Relaxed structures: Fm-3m Al(110) on P21/m TaSe3(001)

6 cells of Al(110) on 2 of TaSe3(001), with [1-1-1] along [010]; the film is strained by +2.1% and +1.4% in the plane and −1.1% along its normal. The learned potential PET-MAD placed the film on the substrate, for up to three pairs of terminations. DFT then relaxed up to 6 Å on each side of the interface, with the rest of the substrate held and the rest of the film rigid, and the same atoms of each slab alone.

The interface (Al54Se48Ta16), relaxed in r2SCAN+rVV10:
118
Lattice="7.032 0 0 0 9.8762 0 0 0 44.8" pbc="T T F"
Se 2.634 9.419 6.589
Se 6.15 9.419 6.589
Se 2.632 6.296 7.278
Se 6.149 6.296 7.278
Se 0.876 3.511 7.529
Se 4.392 3.511 7.529
Ta 0.876 8.168 7.986
Ta 4.392 8.168 7.986
Ta 2.637 4.397 9.265
Ta 6.153 4.397 9.265
Se 2.636 9.16 9.667
Se 6.152 9.16 9.667
Se 0.881 2.489 9.814
Se 4.397 2.489 9.814
Se 0.878 6.246 9.981
Se 4.394 6.246 9.981
Se 2.637 4.483 12.019
Se 6.153 4.483 12.019
Se 2.637 8.241 12.118
Se 6.153 8.241 12.118
Se 0.879 1.606 12.393
Se 4.395 1.606 12.393
Ta 0.879 6.348 12.717
Ta 4.395 6.348 12.717
Ta 2.637 2.583 14.102
Ta 6.153 2.583 14.102
Se 2.637 7.171 14.462
Se 6.153 7.171 14.462
Se 0.879 4.47 14.711
Se 4.395 4.47 14.711
Se 0.879 0.929 15.185
Se 4.395 0.929 15.185
Se 2.637 2.912 16.908
Se 6.153 2.912 16.908
Se 2.637 9.248 17.382
Se 6.153 9.248 17.382
Se 0.879 6.546 17.631
Se 4.395 6.546 17.631
Ta 0.879 1.258 17.991
Ta 4.395 1.258 17.991
Ta 2.637 7.37 19.375
Ta 6.153 7.37 19.375
Se 2.637 2.236 19.7
Se 6.153 2.236 19.7
Se 0.879 5.476 19.974
Se 4.395 5.476 19.974
Se 0.879 9.235 20.074
Se 4.395 9.235 20.074
Se 2.647 7.493 22.123
Se 2.635 1.383 22.166
Se 6.16 1.357 22.152
Se 6.144 7.523 22.161
Se 4.421 4.547 22.357
Se 0.845 4.587 22.392
Ta 0.923 9.372 22.87
Ta 4.36 9.378 22.863
Ta 2.673 5.462 24.027
Ta 6.095 5.517 24.128
Se 6.15 0.303 24.634
Se 2.67 0.335 24.709
Se 0.898 7.312 24.812
Se 4.335 7.328 24.886
Se 4.34 3.763 25.11
Se 0.915 3.896 25.171
Al 5.947 5.75 27.044
Al 3.555 9.046 27.047
Al 5.917 0.813 27.167
Al 1.148 2.496 27.256
Al 3.5 4.157 27.339
Al 1.24 7.455 27.262
Al 1.226 0.015 28.485
Al 3.548 1.645 28.468
Al 3.584 6.612 28.499
Al 5.913 8.235 28.485
Al 5.885 3.306 28.552
Al 1.184 5.001 28.56
Al 5.919 0.83 29.932
Al 5.905 5.782 29.927
Al 3.573 9.079 29.899
Al 1.22 2.498 29.961
Al 3.561 4.131 29.993
Al 1.226 7.451 29.982
Al 1.228 0.025 31.308
Al 3.576 1.663 31.294
Al 5.924 3.323 31.316
Al 1.222 4.966 31.322
Al 3.574 6.614 31.3
Al 5.907 8.251 31.295
Al 5.921 0.849 32.696
Al 1.234 2.495 32.696
Al 3.578 4.141 32.696
Al 5.921 5.787 32.696
Al 1.234 7.433 32.696
Al 3.578 9.079 32.696
Al 1.233 0.024 34.116
Al 3.577 1.67 34.116
Al 5.921 3.316 34.116
Al 1.233 4.962 34.116
Al 3.577 6.608 34.116
Al 5.921 8.254 34.116
Al 5.921 0.846 35.462
Al 1.233 2.493 35.462
Al 3.577 4.138 35.462
Al 5.921 5.785 35.462
Al 1.233 7.431 35.462
Al 3.577 9.077 35.462
Al 1.225 0.018 36.931
Al 3.569 1.664 36.931
Al 5.913 3.311 36.931
Al 1.225 4.957 36.931
Al 3.569 6.603 36.931
Al 5.913 8.249 36.931
Al 5.915 0.841 38.204
Al 1.226 2.487 38.204
Al 3.571 4.133 38.204
Al 5.915 5.779 38.204
Al 1.226 7.425 38.204
Al 3.571 9.071 38.204

The strained slab of Fm-3m Al(110) alone (Al54), relaxed in r2SCAN+rVV10:
54
Lattice="7.032 0 0 0 9.8762 0 0 0 25.6" pbc="T T F"
Al 5.93 0.839 7.266
Al 1.242 2.485 7.267
Al 3.586 4.131 7.268
Al 5.93 5.776 7.267
Al 1.242 7.422 7.268
Al 3.585 9.069 7.267
Al 1.242 0.017 8.592
Al 3.587 1.663 8.592
Al 5.931 3.309 8.593
Al 1.242 4.955 8.592
Al 3.587 6.601 8.592
Al 5.93 8.247 8.592
Al 5.931 0.84 10.003
Al 1.243 2.486 10.003
Al 3.587 4.132 10.003
Al 5.931 5.778 10.003
Al 1.243 7.425 10.003
Al 3.587 9.07 10.003
Al 1.245 0.019 11.382
Al 3.589 1.665 11.382
Al 5.933 3.311 11.382
Al 1.245 4.957 11.382
Al 3.589 6.603 11.382
Al 5.933 8.249 11.382
Al 5.935 0.844 12.793
Al 1.247 2.49 12.793
Al 3.591 4.136 12.793
Al 5.935 5.782 12.793
Al 1.247 7.428 12.793
Al 3.591 9.074 12.793
Al 1.246 0.019 14.213
Al 3.59 1.665 14.213
Al 5.934 3.311 14.213
Al 1.246 4.957 14.213
Al 3.59 6.603 14.213
Al 5.934 8.249 14.213
Al 5.935 0.841 15.559
Al 1.247 2.487 15.559
Al 3.591 4.133 15.559
Al 5.935 5.779 15.559
Al 1.247 7.425 15.559
Al 3.591 9.071 15.559
Al 1.239 0.013 17.028
Al 3.583 1.659 17.028
Al 5.927 3.305 17.028
Al 1.239 4.951 17.028
Al 3.583 6.597 17.028
Al 5.927 8.243 17.028
Al 5.928 0.836 18.301
Al 1.24 2.482 18.301
Al 3.584 4.128 18.301
Al 5.928 5.774 18.301
Al 1.24 7.42 18.301
Al 3.584 9.066 18.301
